Relaxed crystal structures

PrCuS2 (P21/c), relaxed in r2SCAN:
{"group": "P2_1/c", "cell": {"a": 6.564, "b": 7.242, "c": 6.899, "beta": 97.8}, "sites": [["Pr", "4e", 0.1906, 0.052, 0.3013], ["Cu", "4e", 0.4243, 0.66, 0.4468], ["S", "4e", 0.0886, 0.7253, 0.4983], ["S", "4e", 0.4136, 0.1157, 0.725]]}

RbCu2I3 (Pnma), relaxed in r2SCAN:
{"group": "Pnma", "cell": {"a": 14.194, "b": 5.226, "c": 11.189}, "sites": [["Rb", "4c", 0.1793, 0.25, 0.0216], ["Cu", "8d", 0.0237, 0.0008, 0.3406], ["I", "4c", 0.1053, 0.25, 0.5271], ["I", "4c", 0.3329, 0.25, 0.752], ["I", "4c", 0.4343, 0.25, 0.3274]]}
